Relaxed structures from a DFT study of these cases:
- the reaction O-H* + Hf(MeCp)2Me(OMe) → O-Hf(MeCp)2Me* + MeOH (Hf(MeCp)2Me(OMe) = methoxo(methyl)bis(methylcyclopentadienyl)hafnium) at a full inhibitor layer of (dimethylamino)trimethylsilane (bound by SiMe3(NMe2) + H* → SiC3H9* + C2H7N; 2.8 per nm²), less one molecule per cell, on amorphous SiO2 with 4.1 OH per nm²
- methoxo(methyl)bis(methylcyclopentadienyl)hafnium adsorbed on a full inhibitor layer of (dimethylamino)trimethylsilane (bound by SiMe3(NMe2) + H* → SiC3H9* + C2H7N; 2.8 per nm²), less one molecule per cell, on amorphous SiO2 with 4.1 OH per nm²
- the reaction O-H* + Hf(MeCp)2Me(OMe) → O-Hf(MeCp)2(OMe)* + CH4 (Hf(MeCp)2Me(OMe) = methoxo(methyl)bis(methylcyclopentadienyl)hafnium) at a full inhibitor layer of (dimethylamino)trimethylsilane (bound by SiMe3(NMe2) + H* → SiC3H9* + C2H7N; 2.8 per nm²), less one molecule per cell, on amorphous SiO2 with 4.1 OH per nm²
- the reaction O-[C3H9Si]* + Hf(MeCp)2Me(OMe) → O-Hf(MeCp)2(OMe)* + [C3H9Si]Me (Hf(MeCp)2Me(OMe) = methoxo(methyl)bis(methylcyclopentadienyl)hafnium) at a full inhibitor layer of (dimethylamino)trimethylsilane (bound by SiMe3(NMe2) + H* → SiC3H9* + C2H7N; 2.8 per nm²), less one molecule per cell, on amorphous SiO2 with 4.1 OH per nm²
- the reaction O-[C3H9Si]* + Hf(MeCp)2Me(OMe) → O-Hf(MeCp)2(OMe)* + [C3H9Si]Me (Hf(MeCp)2Me(OMe) = methoxo(methyl)bis(methylcyclopentadienyl)hafnium) at a full inhibitor layer of (dimethylamino)trimethylsilane (bound by SiMe3(NMe2) + H* → SiC3H9* + C2H7N; 2.8 per nm²) on amorphous SiO2 with 4.1 OH per nm²
- the reaction O-H* + Hf(MeCp)2Me(OMe) → O-Hf(MeCp)2Me* + MeOH (Hf(MeCp)2Me(OMe) = methoxo(methyl)bis(methylcyclopentadienyl)hafnium) at a full inhibitor layer of (dimethylamino)trimethylsilane (bound by SiMe3(NMe2) + H* → SiC3H9* + C2H7N; 2.8 per nm²) on amorphous SiO2 with 4.1 OH per nm²
- methoxo(methyl)bis(methylcyclopentadienyl)hafnium adsorbed on a full inhibitor layer of (dimethylamino)trimethylsilane (bound by SiMe3(NMe2) + H* → SiC3H9* + C2H7N; 2.8 per nm²) on amorphous SiO2 with 4.1 OH per nm²
- the reaction O-H* + Hf(MeCp)2Me(OMe) → O-Hf(MeCp)2(OMe)* + CH4 (Hf(MeCp)2Me(OMe) = methoxo(methyl)bis(methylcyclopentadienyl)hafnium) at a full inhibitor layer of (dimethylamino)trimethylsilane (bound by SiMe3(NMe2) + H* → SiC3H9* + C2H7N; 2.8 per nm²) on amorphous SiO2 with 4.1 OH per nm²

They can include metastable forms and reference structures, such as a clean host or a free molecule. Learned potentials proposed many of the starting structures, and made any amorphous part.

A slab (C22H52HfO60Si32), relaxed in r2SCAN+rVV10 with the first 34 atoms held:
167
Lattice="12.0481 0 0 -0.1842 12.0409 0 0 0 32.5" pbc="T T F"
H 6.495 8.504 6
H 1.397 2.37 6.221
H 5.891 4.253 6.189
H 11.44 11.547 6.236
O 0.269 11.591 6.618
O 0.771 2.226 6.933
O 8.161 3.645 7.092
H 10.633 4.226 7.212
Si 6.606 3.958 7.436
Si 6.571 8.685 7.449
Si 0.771 0.764 7.654
O 7.192 10.182 7.744
H 2.94 4.14 7.884
Si 9.444 3.98 8.027
O 5.941 2.668 8.148
O 7.549 7.546 8.092
O 5.076 8.57 8.086
O 2.237 0.405 8.21
O 6.488 5.182 8.481
O 9.145 0.083 8.704
O 11.695 0.874 8.784
O 9.067 5.368 8.81
O 3.884 10.753 8.875
O 9.703 2.679 8.951
Si 7.654 6.183 8.968
Si 7.948 10.878 9.001
Si 3.326 0.06 9.347
Si 10.2 1.178 9.301
Si 4.285 9.267 9.312
O 8.806 9.659 9.647
O 2.968 8.441 9.835
O 6.863 11.426 10.101
O 5.329 9.28 10.562
O 2.308 11.819 10.685
Si 2.995 4.321 9.329
O 2.964 5.91 9.511
O 4.464 1.17 9.663
Si 5.346 2.528 9.656
O 4.363 3.759 9.979
O 1.776 3.616 10.13
O 7.327 6.466 10.52
Si 2.815 7.043 10.627
O 6.527 2.653 10.764
O 10.353 1.118 10.904
Si 9.23 9.513 11.206
O 1.392 6.797 11.393
O 10.701 10.093 11.454
O 11.755 3.303 11.583
O 4.123 7.054 11.609
O 9.046 3.212 11.696
Si 1.324 3.348 11.663
O 9.054 7.997 11.707
Si 7.127 11.497 11.715
Si 10.453 2.403 11.902
Si 7.734 7.087 11.946
Si 5.001 8.399 11.923
Si 7.612 2.487 11.951
Si 2.019 0.332 12.117
O 7.914 0.903 12.056
O 8.214 10.388 12.092
O 2.025 1.962 12.167
O 0.321 11.924 12.379
O 6.44 7.929 12.527
O 1.78 4.581 12.646
Si 11.405 10.699 12.778
O 5.934 11.24 12.783
Si 1.224 6.103 12.882
O 4.046 9.279 12.887
O 8.142 5.958 13.009
O 2.783 11.669 13.229
O 0.281 9.454 13.26
O 10.653 1.895 13.404
O 7.115 2.904 13.433
O 11.886 5.951 13.73
O 1.982 7.26 13.765
O 10.323 11.323 13.832
Si 3.4 10.339 13.926
Si 1.157 8.579 14.3
H 1.453 2.086 14.421
H 4.374 3.468 14.433
Si 5.945 11.38 14.424
Si 10.222 0.775 14.48
H 5.318 4.957 14.529
Si 8.538 5.962 14.588
O 6.104 0.909 14.771
Si 7.296 1.996 14.782
O 2.299 9.577 14.842
O 8.683 1.153 14.875
O 9.794 6.959 14.855
H 6.685 7.14 14.989
O 4.535 10.798 14.957
C 4.684 4.277 15.1
O 9.004 4.521 15.135
Si 11.347 6.605 15.169
O 7.119 10.591 15.183
H 0.74 3.447 15.284
C 1.328 2.533 15.407
H 3.783 4.82 15.396
O 7.228 6.466 15.407
O 0.103 8.03 15.379
H 8.372 4.055 15.71
O 11.111 0.892 15.793
H 2.326 2.803 15.754
O 7.034 2.944 16.074
H 1.378 11.201 16.121
H 2.466 6.606 16.278
Si 0.454 1.355 16.544
O 11.594 5.811 16.536
Si 5.561 3.61 16.602
H 9.806 10.416 16.575
H 4.291 1.474 16.721
Si 7.327 10.459 16.845
H 5.799 8.534 16.943
C 1.276 11.892 16.957
H 7.458 7.97 17.122
H 9.798 8.004 17.123
H 2.821 9.101 17.17
H 9.222 11.942 17.241
H 2.467 0.128 17.279
C 2.405 6.388 17.336
C 9.083 10.86 17.261
C 4.512 2.296 17.402
H 1.96 4.21 17.366
C 6.772 8.771 17.383
H 6.711 0.671 17.519
H 6.499 5.73 17.488
H 0.054 9.33 17.478
H 5.193 11.55 17.545
H 3.57 2.758 17.708
C 6.257 11.682 17.748
H 0.801 11.357 17.783
H 11.42 3.071 17.907
C 5.961 4.876 17.894
C 2.165 5.116 17.912
C 10.349 8.076 18.048
C 11.989 2.166 18.117
C 2.945 8.768 18.2
C 11.574 8.772 18.232
H 4.978 1.888 18.3
H 5.028 5.24 18.335
H 9.323 10.511 18.267
Hf 0.129 6.436 18.396
C 2.539 7.341 18.37
H 6.646 8.769 18.469
H 4.002 8.883 18.458
H 11.363 1.501 18.718
H 0.808 2.441 18.722
H 6.554 4.427 18.696
H 8.383 6.18 18.675
H 2.387 9.449 18.843
H 6.411 11.536 18.822
C 2.157 5.274 19.314
C 9.971 7.492 19.272
H 10.324 4.594 19.354
C 2.36 6.644 19.597
C 8.724 6.725 19.554
C -0.111 8.632 19.594
C 11.304 4.866 19.766
H 11.87 3.946 19.86
H 7.918 7.4 19.85
H 1.998 4.498 20.044
H 0.764 9.048 20.069
C 10.971 7.83 20.221
H 8.87 6.011 20.365
H 2.405 7.086 20.582
H 11.119 5.235 20.778
H 10.986 7.509 21.252

A slab (C9H36O60Si32), relaxed in r2SCAN+rVV10 with the first 34 atoms held:
137
Lattice="12.0481 0 0 -0.1842 12.0409 0 0 0 27.5" pbc="T T F"
H 6.495 8.504 6
H 1.397 2.37 6.221
H 5.891 4.253 6.189
H 11.44 11.547 6.235
O 0.269 11.591 6.618
O 0.771 2.226 6.933
O 8.161 3.645 7.092
H 10.633 4.226 7.212
Si 6.606 3.958 7.436
Si 6.571 8.685 7.449
Si 0.771 0.764 7.654
O 7.192 10.182 7.743
H 2.94 4.14 7.884
Si 9.444 3.98 8.027
O 5.941 2.668 8.148
O 7.549 7.546 8.092
O 5.076 8.57 8.086
O 2.237 0.405 8.21
O 6.488 5.182 8.481
O 9.145 0.083 8.704
O 11.695 0.874 8.784
O 9.067 5.368 8.81
O 3.884 10.753 8.875
O 9.703 2.679 8.951
Si 7.654 6.183 8.968
Si 7.948 10.878 9
Si 3.326 0.06 9.347
Si 10.2 1.178 9.301
Si 4.285 9.267 9.312
O 8.806 9.659 9.647
O 2.968 8.441 9.835
O 6.863 11.426 10.101
O 5.329 9.28 10.562
O 2.308 11.819 10.685
Si 3.017 4.301 9.327
O 3.048 5.897 9.447
O 4.471 1.16 9.661
Si 5.357 2.514 9.656
O 4.376 3.739 9.992
O 1.801 3.615 10.151
O 7.286 6.453 10.513
Si 2.862 7.017 10.564
O 6.543 2.633 10.758
O 10.33 1.093 10.908
O 1.412 6.768 11.244
Si 9.205 9.481 11.216
O 11.736 3.263 11.543
O 10.677 10.026 11.525
O 4.137 7.036 11.582
O 9.041 3.183 11.744
Si 1.302 3.321 11.668
O 9.004 7.961 11.704
Si 7.108 11.475 11.719
Si 10.449 2.368 11.916
Si 7.668 7.076 11.941
Si 4.97 8.403 11.918
Si 7.601 2.461 11.965
Si 1.989 0.294 12.129
O 7.895 0.877 12.079
O 8.191 10.364 12.097
O 1.972 1.93 12.211
O 0.298 11.847 12.361
O 6.408 7.96 12.531
O 1.695 4.58 12.644
Si 1.165 6.128 12.719
Si 11.379 10.655 12.841
O 5.9 11.216 12.77
O 3.993 9.253 12.878
O 7.976 5.941 13.039
O 11.7 6.159 13.296
O 2.722 11.607 13.254
O 10.688 1.884 13.427
O 7.072 2.879 13.438
O 0.199 9.414 13.412
O 1.931 7.21 13.674
O 10.327 11.334 13.894
Si 3.344 10.277 13.956
Si 1.13 8.475 14.351
Si 5.915 11.322 14.414
Si 10.221 0.788 14.52
H 4.241 3.448 14.565
Si 8.331 6.155 14.616
H 5.154 4.957 14.679
O 9.69 7.038 14.707
O 6.09 0.847 14.792
O 8.667 1.162 14.842
Si 7.257 1.954 14.775
Si 11.223 6.547 14.829
H 6.614 7.547 14.794
O 2.282 9.47 14.883
O 4.505 10.75 14.952
O 7.1 10.514 15.132
C 4.569 4.234 15.252
O 7.09 6.909 15.338
O 8.7 4.792 15.394
O 0.112 7.765 15.393
H 3.674 4.747 15.616
H 8.018 4.168 15.721
H 1.988 0.285 15.847
O 11.391 5.295 15.829
O 11.026 0.95 15.881
H 10.59 4.751 15.882
O 6.997 2.918 16.054
H 9.204 8.581 16.334
H 9.906 10.193 16.4
H 1.048 3.191 16.57
H 1.006 10.936 16.592
Si 5.541 3.534 16.675
H 4.415 1.331 16.825
Si 7.463 10.28 16.759
C 1.3 11.975 16.752
C 9.156 9.537 16.85
H 6.15 8.19 17.111
Si 0.023 1.003 17.16
H 8.386 0.562 17.318
C 0.55 2.76 17.441
H 6.591 5.646 17.426
H 5.164 9.635 17.385
C 4.583 2.172 17.5
C 6.156 9.199 17.524
H 6.647 0.363 17.572
H 2.037 11.986 17.559
H 11.755 3.409 17.684
C 7.433 11.911 17.662
H 3.604 2.561 17.792
C 6.056 4.824 17.903
H 9.435 9.373 17.895
H 1.244 2.803 18.285
H 5.076 1.804 18.402
H 5.179 5.246 18.4
H 10.663 11.377 18.532
H 6.335 9.117 18.599
C 11.184 0.366 18.665
H 6.7 4.391 18.673
H 7.605 11.723 18.726
H 10.311 0.978 18.902
H 11.85 0.39 19.531

A slab (C9H36O60Si32), relaxed in r2SCAN+rVV10 with the first 34 atoms held:
137
Lattice="12.0481 0 0 -0.1842 12.0409 0 0 0 27.5" pbc="T T F"
H 6.495 8.504 6
H 1.397 2.37 6.221
H 5.891 4.253 6.189
H 11.44 11.547 6.235
O 0.269 11.591 6.618
O 0.771 2.226 6.933
O 8.161 3.645 7.092
H 10.633 4.226 7.212
Si 6.606 3.958 7.436
Si 6.571 8.685 7.449
Si 0.771 0.764 7.654
O 7.192 10.182 7.743
H 2.94 4.14 7.884
Si 9.444 3.98 8.027
O 5.941 2.668 8.148
O 7.549 7.546 8.092
O 5.076 8.57 8.086
O 2.237 0.405 8.21
O 6.488 5.182 8.481
O 9.145 0.083 8.704
O 11.695 0.874 8.784
O 9.067 5.368 8.81
O 3.884 10.753 8.875
O 9.703 2.679 8.951
Si 7.654 6.183 8.968
Si 7.948 10.878 9
Si 3.326 0.06 9.347
Si 10.2 1.178 9.301
Si 4.285 9.267 9.312
O 8.806 9.659 9.647
O 2.968 8.441 9.835
O 6.863 11.426 10.101
O 5.329 9.28 10.562
O 2.308 11.819 10.685
Si 3.013 4.301 9.328
O 3.04 5.897 9.453
O 4.472 1.16 9.661
Si 5.357 2.515 9.657
O 4.374 3.74 9.99
O 1.797 3.614 10.149
O 7.288 6.453 10.515
Si 2.86 7.019 10.569
O 6.543 2.637 10.76
O 10.338 1.099 10.907
Si 9.212 9.477 11.211
O 1.414 6.776 11.261
O 10.693 10.01 11.497
O 11.739 3.275 11.557
O 4.138 7.038 11.585
O 9.043 3.186 11.747
Si 1.307 3.325 11.67
O 9.007 7.959 11.703
Si 7.115 11.475 11.72
Si 10.453 2.372 11.917
Si 7.67 7.077 11.942
Si 4.971 8.406 11.92
Si 7.603 2.462 11.966
Si 1.994 0.293 12.13
O 7.902 0.878 12.071
O 8.202 10.365 12.091
O 1.971 1.928 12.203
O 0.309 11.831 12.369
O 6.41 7.962 12.531
O 1.72 4.583 12.641
Si 1.186 6.129 12.737
Si 11.381 10.636 12.822
O 5.916 11.217 12.783
O 3.992 9.258 12.879
O 7.983 5.948 13.044
O 11.728 6.134 13.332
O 2.74 11.623 13.256
O 10.692 1.874 13.424
O 7.074 2.874 13.442
O 0.188 9.393 13.409
O 1.947 7.221 13.688
O 10.298 11.31 13.841
Si 3.352 10.287 13.957
Si 1.134 8.482 14.362
Si 5.928 11.324 14.428
Si 10.213 0.755 14.49
Si 8.351 6.158 14.618
H 4.227 3.511 14.712
O 9.712 7.036 14.712
O 6.088 0.851 14.809
O 8.668 1.144 14.827
Si 7.265 1.948 14.778
H 5.212 4.979 14.785
H 6.636 7.552 14.815
H 1.858 1.83 14.949
Si 11.243 6.541 14.857
O 2.269 9.505 14.883
O 4.518 10.741 14.957
O 7.121 10.531 15.146
H 0.804 3.229 15.227
C 4.618 4.282 15.381
O 8.726 4.79 15.385
O 7.115 6.91 15.351
O 0.131 7.762 15.411
C 1.36 2.426 15.717
H 8.051 4.157 15.71
H 3.762 4.834 15.779
O 11.033 0.846 15.85
H 10.565 4.783 15.926
O 11.387 5.297 15.876
O 7.042 2.913 16.062
H 2.139 2.894 16.322
H 9.301 8.639 16.286
H 9.976 10.263 16.396
H 1.363 11.326 16.608
Si 0.246 1.386 16.779
Si 5.633 3.552 16.758
C 9.237 9.582 16.824
Si 7.538 10.311 16.763
H 4.413 1.394 16.959
H 6.188 8.244 17.107
H 8.541 0.558 17.345
C 0.955 11.929 17.424
H 6.708 5.669 17.47
H 5.259 9.7 17.496
H 6.789 0.439 17.561
C 4.702 2.201 17.636
C 6.245 9.234 17.56
C 7.548 11.942 17.668
H 11.046 3.267 17.802
H 9.52 9.4 17.865
C 6.234 4.822 17.968
H 0.289 11.289 18.007
H 1.974 0.178 18.067
H 3.789 2.621 18.068
C 11.553 2.373 18.172
H 5.283 1.776 18.457
H 5.396 5.211 18.554
H 6.481 9.099 18.619
H 10.825 1.777 18.729
H 6.952 4.382 18.665
H 7.686 11.74 18.734
H 0.274 2.702 18.875

A slab (C23H56HfO61Si32), relaxed in r2SCAN+rVV10 with the first 34 atoms held:
173
Lattice="12.0481 0 0 -0.1842 12.0409 0 0 0 32.5" pbc="T T F"
H 6.495 8.504 6
H 1.397 2.37 6.221
H 5.891 4.253 6.189
H 11.44 11.547 6.236
O 0.269 11.591 6.618
O 0.771 2.226 6.933
O 8.161 3.645 7.092
H 10.633 4.226 7.212
Si 6.606 3.958 7.436
Si 6.571 8.685 7.449
Si 0.771 0.764 7.654
O 7.192 10.182 7.744
H 2.94 4.14 7.884
Si 9.444 3.98 8.027
O 5.941 2.668 8.148
O 7.549 7.546 8.092
O 5.076 8.57 8.086
O 2.237 0.405 8.21
O 6.488 5.182 8.481
O 9.145 0.083 8.704
O 11.695 0.874 8.784
O 9.067 5.368 8.81
O 3.884 10.753 8.875
O 9.703 2.679 8.951
Si 7.654 6.183 8.968
Si 7.948 10.878 9.001
Si 3.326 0.06 9.347
Si 10.2 1.178 9.301
Si 4.285 9.267 9.312
O 8.806 9.659 9.647
O 2.968 8.441 9.835
O 6.863 11.426 10.101
O 5.329 9.28 10.562
O 2.308 11.819 10.685
Si 3.022 4.283 9.326
O 3.05 5.882 9.429
O 4.48 1.158 9.665
Si 5.38 2.51 9.687
O 4.384 3.734 9.997
O 1.801 3.589 10.143
O 7.244 6.463 10.495
Si 2.865 7.007 10.539
O 10.305 1.077 10.906
O 6.507 2.624 10.878
O 1.413 6.747 11.208
Si 9.206 9.449 11.203
O 11.71 3.229 11.533
O 4.147 7.032 11.544
O 10.701 9.954 11.458
Si 1.276 3.287 11.65
O 8.99 7.929 11.686
Si 7.113 11.451 11.728
Si 10.437 2.322 11.946
O 9.021 3.141 11.864
Si 7.636 7.072 11.917
Si 4.962 8.399 11.906
Si 1.989 0.274 12.13
O 7.902 0.842 12.103
Si 7.576 2.418 12.102
O 8.207 10.342 12.09
O 1.954 1.909 12.217
O 0.299 11.808 12.31
O 6.405 7.982 12.519
O 1.659 4.551 12.621
Si 1.143 6.101 12.672
Si 11.428 10.571 12.759
O 5.928 11.204 12.817
O 3.98 9.236 12.872
O 7.893 5.905 12.991
O 11.666 6.151 13.206
H 3.918 5.121 13.305
O 0.294 9.349 13.282
O 2.711 11.58 13.261
O 10.762 1.778 13.423
O 7.126 2.734 13.647
O 1.924 7.148 13.65
O 10.377 11.185 13.837
H 5.529 5.006 13.989
Si 3.341 10.253 13.962
C 4.537 5.44 14.14
H 4.631 6.525 14.097
Si 1.136 8.423 14.305
Si 10.344 0.634 14.49
Si 5.971 11.207 14.467
Si 8.241 6.183 14.557
O 9.627 7.024 14.584
H 2.872 2.943 14.683
Si 11.15 6.534 14.723
H 6.636 7.687 14.673
O 8.806 0.966 14.855
O 2.279 9.413 14.875
O 6.264 0.678 15.027
Si 7.426 1.807 14.988
O 4.511 10.709 14.958
O 7.093 10.228 15.089
O 7.055 7.037 15.25
O 0.036 7.755 15.297
O 8.571 4.828 15.356
H 4.319 2.413 15.535
H 2.234 0.665 15.603
C 3.447 3.067 15.606
H 7.948 4.163 15.711
O 11.268 5.263 15.715
O 11.241 0.72 15.8
H 10.44 4.761 15.784
Si 3.866 4.882 15.78
H 1.448 5.513 15.894
H 9.768 9.032 16.195
H 2.819 2.706 16.42
O 7.389 2.673 16.362
C 2.358 5.76 16.432
H 2.481 6.846 16.445
H 1.786 11.136 16.374
C 1.924 0.174 16.524
Si 7.508 9.919 16.691
H 6.071 4.662 16.918
H 8.767 7.765 16.923
C 8.987 8.828 16.929
H 5.488 6.302 16.963
H 5.54 8.445 16.998
Si 0.222 0.658 17.088
H 0.52 3.105 17.136
C 5.172 5.264 17.062
H 8.958 11.898 17.061
H 7.448 0.246 17.346
H 2.661 0.425 17.293
H 5.177 0.611 17.502
H 2.198 5.44 17.467
H 8.903 5.473 17.547
C 5.981 9.278 17.548
C 8.024 11.52 17.471
H 5.215 10.051 17.638
H 11.6 10.38 17.729
C 0.181 2.35 17.852
H 9.391 9.077 17.915
H 4.203 3.046 17.969
H 11.214 2.627 18.15
H 4.799 5.123 18.076
H 11.496 5.519 18.169
C 11.544 11.341 18.247
C 5.329 1.189 18.402
Hf 7.289 2.719 18.441
H 8.177 11.364 18.54
C 4.813 2.479 18.648
C 8.813 5.179 18.582
H 6.225 8.919 18.551
H 10.535 11.453 18.636
H 0.825 2.413 18.734
H 6.641 5.357 19.001
O 8.885 1.975 19.14
H 0.184 11.29 19.096
C 11.29 5.43 19.235
C 7.568 4.862 19.264
C 6.069 0.804 19.549
C 9.851 5.132 19.495
H 11.943 4.653 19.64
H 11.58 6.369 19.715
H 6.4 11.907 19.685
H 10.631 1.228 19.9
C 5.257 2.895 19.925
C 9.608 1.443 20.211
H 5.029 3.838 20.4
C 6.016 1.844 20.502
H 9.148 0.514 20.569
C 7.934 4.668 20.652
C 9.297 4.813 20.773
H 9.641 2.168 21.03
H 7.237 4.471 21.454
H 9.871 4.701 21.684
C 6.593 1.798 21.881
H 7.597 2.221 21.935
H 6.646 0.767 22.234
H 5.967 2.361 22.575

A slab (C19H44HfO61Si31), relaxed in r2SCAN+rVV10 with the first 34 atoms held:
156
Lattice="12.0481 0 0 -0.1842 12.0409 0 0 0 32.5" pbc="T T F"
H 6.495 8.504 6
H 1.397 2.37 6.221
H 5.891 4.253 6.189
H 11.44 11.547 6.236
O 0.269 11.591 6.618
O 0.771 2.226 6.933
O 8.161 3.645 7.092
H 10.633 4.226 7.212
Si 6.606 3.958 7.436
Si 6.571 8.685 7.449
Si 0.771 0.764 7.654
O 7.192 10.182 7.744
H 2.94 4.14 7.884
Si 9.444 3.98 8.027
O 5.941 2.668 8.148
O 7.549 7.546 8.092
O 5.076 8.57 8.086
O 2.237 0.405 8.21
O 6.488 5.182 8.481
O 9.145 0.083 8.704
O 11.695 0.874 8.784
O 9.067 5.368 8.81
O 3.884 10.753 8.875
O 9.703 2.679 8.951
Si 7.654 6.183 8.968
Si 7.948 10.878 9.001
Si 3.326 0.06 9.347
Si 10.2 1.178 9.301
Si 4.285 9.267 9.312
O 8.806 9.659 9.647
O 2.968 8.441 9.835
O 6.863 11.426 10.101
O 5.329 9.28 10.562
O 2.308 11.819 10.685
Si 3.008 4.287 9.328
O 3.029 5.886 9.441
O 4.475 1.16 9.661
Si 5.365 2.515 9.669
O 4.374 3.738 9.991
O 1.794 3.588 10.151
O 7.256 6.476 10.491
Si 2.865 7.011 10.555
O 6.528 2.64 10.804
O 10.325 1.099 10.91
Si 9.202 9.489 11.218
O 1.421 6.763 11.25
O 10.671 10.033 11.542
O 11.735 3.246 11.582
O 4.15 7.021 11.561
Si 1.305 3.296 11.673
O 9.01 7.962 11.688
Si 7.1 11.483 11.72
O 9.026 3.17 11.813
Si 10.438 2.352 11.947
Si 7.68 7.07 11.908
Si 4.981 8.386 11.909
Si 7.574 2.458 12.037
Si 2 0.273 12.137
O 7.891 0.877 12.088
O 8.178 10.362 12.096
O 1.977 1.909 12.224
O 0.313 11.821 12.392
O 6.421 7.94 12.524
O 1.734 4.559 12.632
Si 1.194 6.101 12.718
O 5.887 11.238 12.77
O 8.014 5.882 12.935
O 4.014 9.212 12.897
Si 11.379 10.64 12.865
O 2.759 11.565 13.224
O 11.733 6.095 13.299
O 0.186 9.382 13.429
O 10.691 1.842 13.451
O 7.032 2.851 13.519
O 1.946 7.19 13.678
O 10.34 11.308 13.938
Si 3.362 10.25 13.958
Si 1.134 8.447 14.356
Si 5.933 11.304 14.416
Si 10.179 0.764 14.546
Si 8.34 6.1 14.512
H 6.61 7.478 14.513
O 9.704 6.968 14.638
O 8.63 1.128 14.832
Si 11.232 6.492 14.818
O 6.107 0.807 14.877
Si 7.237 1.965 14.898
O 2.283 9.452 14.883
O 4.521 10.725 14.957
O 7.082 6.916 15.141
O 7.114 10.42 15.055
H 1.837 1.349 15.303
O 8.665 4.75 15.323
H 1.163 11.694 15.262
O 0.117 7.714 15.391
H 4.156 2.59 15.687
H 7.976 4.139 15.692
O 11.377 5.252 15.846
C 1.599 0.483 15.924
H 10.581 4.698 15.864
O 10.898 0.953 15.959
H 9.748 9.263 16.027
O 7.055 2.906 16.2
H 2.496 0.201 16.474
Si 7.465 10.015 16.646
H 8.833 7.932 16.735
C 4.136 2.432 16.755
H 5.667 8.308 16.767
C 9.012 9.002 16.789
H 7.227 5.929 16.891
H 5.052 0.413 16.96
Si 0.124 0.789 16.995
H 8.89 0.027 17.273
C 4.627 1.282 17.431
H 0.323 3.23 17.372
C 5.986 9.15 17.381
H 3.184 4.279 17.53
H 5.136 9.828 17.491
H 11.621 10.436 17.516
H 7.17 0.253 17.552
C 7.792 11.567 17.599
C 3.639 3.32 17.721
H 9.454 9.222 17.765
C 6.942 5.556 17.852
H 4.783 6.071 17.867
C 0.218 2.345 18.004
H 9.444 3.822 18.033
Hf 6.129 3.203 18.078
C 11.68 11.36 18.096
H 9.77 5.537 18.204
C 5.632 5.635 18.369
H 6.239 8.756 18.37
H 11.363 2.467 18.608
H 1.073 2.313 18.683
C 9.255 4.693 18.667
H 7.919 11.299 18.652
H 10.75 11.46 18.66
C 4.415 1.447 18.815
C 7.793 4.972 18.82
H 0.448 11.247 18.815
C 3.84 2.726 19
O 7.229 2.004 19.115
H 9.153 1.393 19.44
H 9.72 4.501 19.634
H 5.444 11.914 19.601
C 5.661 5.102 19.679
C 4.746 0.452 19.875
H 3.546 3.146 19.95
C 8.253 1.682 19.994
C 6.985 4.702 19.953
H 3.733 11.793 20.013
H 4.827 5.034 20.359
H 7.963 0.84 20.633
H 8.514 2.527 20.642
H 4.938 0.936 20.833
H 7.321 4.241 20.87
